Relaxed structures from a DFT study of an O vacancy in amorphous In-Ga oxide (In:Ga = 1:2)

They can include metastable forms and reference structures, such as a clean host or a free molecule. Learned potentials proposed many of the starting structures, and made any amorphous part.

A periodic cell (Ga48In24O107), relaxed in r2SCAN:
179
Lattice="13.1035 0 0 0 13.1035 0 0 0 13.1035" pbc="T T T"
O 3.159 10.041 0.023
O 5.411 1.206 0.087
In 9.279 10.299 0.137
Ga 4.648 6.244 0.234
O 0.746 8.321 0.482
O 0.584 11.238 0.838
O 6.486 6.643 0.94
Ga 3.355 1.308 1.041
O 10.804 0.757 1.14
O 6.022 3.532 1.118
O 8.617 8.62 1.126
O 5.967 9.564 1.109
O 8.581 2.865 1.242
In 7.779 4.955 1.289
O 3.658 7.825 1.251
O 9.778 6 1.374
In 6.905 1.621 1.544
Ga 11.7 5.351 1.515
Ga 4.19 9.596 1.537
Ga 0.403 3.101 1.636
O 11.096 10.01 1.553
O 9.072 11.727 1.636
O 11.585 3.436 1.731
Ga 6.957 8.184 1.845
O 4.293 5.397 1.941
O 1.685 1.855 2.021
Ga 10.167 2.33 1.983
In 10.262 8.017 2.222
O 0.437 4.804 2.333
Ga 0.592 7.903 2.303
In 11.012 12.012 2.341
O 12.077 6.979 2.396
O 4.122 0.915 2.617
O 6.845 12.935 2.567
Ga 5.242 3.946 2.78
In 1.264 11.156 2.825
O 3.232 10.219 2.946
Ga 3.619 6.797 2.956
Ga 8.122 11.82 3.184
O 1.803 6.904 3.272
O 0.259 9.397 3.338
O 6.937 4.911 3.364
O 12.67 12.461 3.387
O 7.68 7.758 3.466
O 4.881 8.149 3.538
O 6.43 2.401 3.649
Ga 2.72 1.579 3.69
O 3.697 3.299 3.678
O 9.641 2.284 3.766
O 2.068 12.728 3.927
Ga 0.567 5.559 4.045
In 5.575 0.444 4.099
O 10.127 8.704 4.216
O 9.715 12.313 4.184
O 7.539 10.453 4.271
In 6.257 6.634 4.496
Ga 4.273 9.631 4.518
O 4.316 5.916 4.625
In 8.035 3.457 4.655
O 4.914 11.466 4.744
O 1.254 1.86 4.827
Ga 0.354 0.151 4.868
O 12.37 4.162 4.945
Ga 8.375 8.838 4.891
In 12.066 8.981 4.928
Ga 3.513 4.376 5.13
O 12.811 6.895 5.074
O 3.929 0.963 5.348
In 10.143 1.039 5.344
O 1.74 4.724 5.337
O 9.71 5.286 5.309
O 7.063 12.918 5.501
O 2.819 9.867 5.71
O 11.628 10.92 5.725
In 3.033 12.041 5.675
Ga 0.636 3.267 5.774
Ga 6.469 11.087 5.788
Ga 9.877 11.315 5.833
O 5.645 9.307 5.927
O 12.117 0.996 5.97
O 7.549 7.458 6.037
O 7.191 4.758 6.221
Ga 11.297 4.94 6.2
O 1 12.25 6.311
O 8.69 2.202 6.403
O 4.524 3.593 6.481
Ga 8.586 5.995 6.55
O 8.851 9.935 6.469
Ga 0.323 7.172 6.81
Ga 4.467 1.731 6.891
O 12.801 8.874 6.901
O 9.483 12.75 6.917
Ga 7.696 0.513 7.115
Ga 5.777 4.676 7.34
O 5.11 6.46 7.343
O 2.107 7.465 7.255
Ga 5.856 8.247 7.398
Ga 2.666 9.259 7.408
In 12.902 10.948 7.42
O 12.49 5.771 7.524
O 0.452 2.891 7.566
O 10.661 3.949 7.644
O 3.711 12.137 7.621
O 6.053 1.357 7.693
O 6.771 11.335 7.666
Ga 12.689 1.283 7.754
Ga 3.357 6.378 8.03
O 2.546 4.749 8.134
O 3.159 1.701 8.192
Ga 9.564 2.543 8.19
O 9.311 6.196 8.179
Ga 8.312 10.148 8.288
O 4.233 8.907 8.37
O 1.526 10.204 8.524
O 11.069 1.429 8.568
O 7.138 8.701 8.613
Ga 2.597 0.027 8.777
O 0.666 0.079 8.784
O 8.382 1.172 8.821
In 0.518 4.579 8.9
O 5.668 4.012 9.033
In 5.138 11.371 9.031
O 9.757 9.075 9.136
O 11.648 11.321 9.062
In 3.619 3.374 9.346
Ga 10.394 4.987 9.26
In 10.239 12.917 9.513
O 8.732 11.453 9.576
In 6.582 1.956 9.697
O 9.104 3.682 9.714
In 8.531 7.437 9.681
O 3.726 6.596 9.822
O 11.986 4.162 10.136
Ga 10.968 9.964 10.145
O 3.482 12.247 10.143
O 0.739 6.354 10.181
Ga 4.179 8.45 10.327
Ga 1.139 9.8 10.253
O 6.224 12.899 10.373
In 6.318 5.797 10.645
O 10.322 6.351 10.62
O 5.26 9.964 10.575
Ga 0.385 0.014 10.681
O 4.652 2.182 10.738
O 2.092 4.045 10.666
O 12.6 9.038 10.733
O 1.743 1.2 10.927
Ga 2.366 5.919 10.931
O 2.41 8.703 10.985
Ga 7.804 12.192 11.01
O 11.792 0.357 11.154
O 0.988 11.394 11.25
O 9.141 0.284 11.437
In 12.233 6.931 11.362
In 4.474 0.222 11.576
O 7.106 2.782 11.555
Ga 8.772 3.521 11.559
O 8.28 8.071 11.689
O 5.104 7.621 11.823
Ga 1.893 2.689 11.939
Ga 11.967 3.735 11.936
O 10.781 10.689 11.85
O 5.061 4.882 12.031
In 6.481 9.171 12.108
O 10.397 2.768 12.159
O 8.422 5.185 12.33
O 7.558 10.939 12.274
Ga 10.569 0.894 12.414
Ga 5.276 3.061 12.458
Ga 9.453 6.817 12.529
O 2.73 6.369 12.612
O 0.294 2.912 12.83
O 12.087 5.351 12.791
O 10.99 7.913 12.794
Ga 2.027 11.458 12.824
Ga 2.477 8.219 12.882
In 12.348 9.758 13.001
O 3.332 2.801 13.055
O 3.053 12.915 13.098

A periodic cell (Ga48In24O107), relaxed in HSE06:
179
Lattice="13.1035 0 0 0 13.1035 0 0 0 13.1035" pbc="T T T"
O 3.2 10.038 0.017
O 3.081 12.913 0.004
O 5.492 1.236 0.075
Ga 4.654 6.231 0.232
In 9.279 10.233 0.16
O 0.763 8.337 0.478
O 0.617 11.213 0.828
O 6.497 6.572 0.916
O 8.7 8.367 0.925
O 10.721 0.678 1.144
Ga 3.326 1.3 1.072
O 6.061 3.563 1.131
O 6.006 9.531 1.054
O 3.679 7.824 1.239
O 8.599 2.843 1.252
In 7.885 4.955 1.361
Ga 4.229 9.579 1.536
O 11.083 9.958 1.545
In 6.914 1.651 1.573
Ga 0.406 3.076 1.646
Ga 11.669 5.281 1.608
O 11.62 3.322 1.731
Ga 7.002 8.133 1.715
O 9.045 11.575 1.702
O 4.287 5.402 1.936
O 9.829 5.788 1.851
O 1.698 1.849 2.042
Ga 10.169 2.281 2
Ga 0.589 7.91 2.295
In 10.216 7.866 2.286
O 0.391 4.768 2.375
O 12.104 6.991 2.366
In 10.992 11.948 2.356
O 4.125 0.906 2.63
O 6.868 12.973 2.596
Ga 5.267 3.98 2.779
In 1.278 11.16 2.815
Ga 3.612 6.801 2.944
O 3.263 10.246 2.921
O 1.8 6.893 3.247
Ga 8.106 11.832 3.223
O 0.287 9.405 3.342
O 6.939 4.941 3.388
O 7.688 7.85 3.371
O 12.658 12.442 3.376
O 4.85 8.172 3.523
Ga 2.735 1.578 3.716
O 6.455 2.422 3.662
O 3.729 3.296 3.672
O 9.638 2.273 3.778
O 2.058 12.715 3.945
In 5.582 0.47 4.114
Ga 0.573 5.565 4.052
O 10.127 8.695 4.209
O 9.709 12.325 4.19
O 7.522 10.48 4.313
In 6.26 6.711 4.412
Ga 4.257 9.655 4.514
O 4.347 5.925 4.596
In 8.062 3.484 4.659
O 1.259 1.846 4.84
O 4.894 11.483 4.774
Ga 0.343 0.136 4.864
Ga 8.376 8.864 4.875
In 12.067 8.996 4.898
O 12.39 4.158 4.974
Ga 3.533 4.393 5.103
O 12.807 6.899 5.057
In 10.153 1.049 5.348
O 1.759 4.715 5.319
O 9.703 5.195 5.311
O 3.934 0.972 5.362
O 7.028 12.937 5.542
O 2.814 9.885 5.717
O 11.599 10.911 5.729
In 3.016 12.054 5.703
Ga 0.661 3.264 5.78
Ga 6.441 11.096 5.81
Ga 9.859 11.335 5.846
O 7.588 7.434 5.921
O 5.628 9.286 5.901
O 12.116 0.992 5.974
Ga 11.291 4.899 6.212
O 7.203 4.725 6.255
O 0.972 12.234 6.311
O 8.717 2.222 6.41
O 4.506 3.612 6.476
Ga 8.575 5.978 6.496
O 8.842 9.951 6.466
Ga 0.288 7.169 6.794
Ga 4.466 1.757 6.9
O 12.799 8.879 6.86
O 9.466 12.78 6.907
Ga 7.709 0.612 7.095
O 2.068 7.448 7.244
Ga 5.76 4.696 7.32
O 5.079 6.466 7.335
Ga 5.758 8.275 7.403
Ga 2.602 9.243 7.393
In 12.876 10.936 7.412
O 12.474 5.772 7.526
O 0.445 2.898 7.572
O 3.673 12.174 7.646
O 6.048 1.388 7.713
O 10.693 3.934 7.676
O 6.711 11.275 7.677
Ga 12.686 1.288 7.757
Ga 3.331 6.389 8.034
O 9.325 6.191 8.11
O 3.167 1.737 8.206
Ga 9.586 2.553 8.231
O 2.524 4.761 8.164
Ga 8.28 10.153 8.274
O 4.156 8.847 8.354
O 7.119 8.672 8.535
O 1.48 10.178 8.524
O 11.071 1.407 8.586
O 0.667 0.104 8.796
Ga 2.589 0.083 8.813
O 8.373 1.222 8.826
In 0.506 4.588 8.906
O 5.641 4.039 9.016
In 5.132 11.473 9.043
O 9.727 9.092 9.107
O 11.642 11.298 9.068
Ga 10.412 5.021 9.246
In 3.626 3.395 9.358
O 8.707 11.477 9.545
In 10.251 12.894 9.525
In 8.5 7.426 9.555
In 6.599 1.996 9.718
O 9.139 3.728 9.738
O 3.719 6.587 9.827
Ga 10.959 9.925 10.139
O 11.998 4.214 10.179
O 0.735 6.34 10.218
O 3.514 12.329 10.163
Ga 4.144 8.46 10.31
Ga 1.108 9.792 10.259
O 6.241 12.925 10.401
O 10.32 6.421 10.54
O 5.231 9.982 10.495
In 6.234 5.816 10.579
Ga 0.387 0.009 10.693
O 4.688 2.213 10.744
O 2.115 4.042 10.682
O 12.586 9.018 10.747
O 1.732 1.206 10.934
Ga 2.368 5.909 10.944
O 2.398 8.714 10.985
Ga 7.817 12.19 11.01
O 11.795 0.319 11.18
O 1.021 11.398 11.242
O 9.157 0.27 11.416
In 12.221 6.864 11.39
O 7.136 2.905 11.536
O 8.201 8.148 11.507
In 4.499 0.278 11.606
Ga 8.816 3.609 11.582
O 5.091 7.657 11.796
Ga 1.912 2.689 11.945
O 10.758 10.619 11.857
Ga 11.97 3.732 11.976
O 5.047 4.892 12.02
In 6.439 9.231 12.021
O 10.407 2.753 12.155
O 7.588 10.93 12.273
Ga 10.56 0.884 12.417
Ga 9.375 6.992 12.368
Ga 5.319 3.087 12.477
O 8.63 5.259 12.462
O 2.741 6.382 12.612
O 0.325 2.928 12.837
O 10.976 7.851 12.771
Ga 2.059 11.448 12.819
O 12.031 5.324 12.859
Ga 2.492 8.228 12.879
In 12.341 9.728 13.012
O 3.358 2.759 13.054
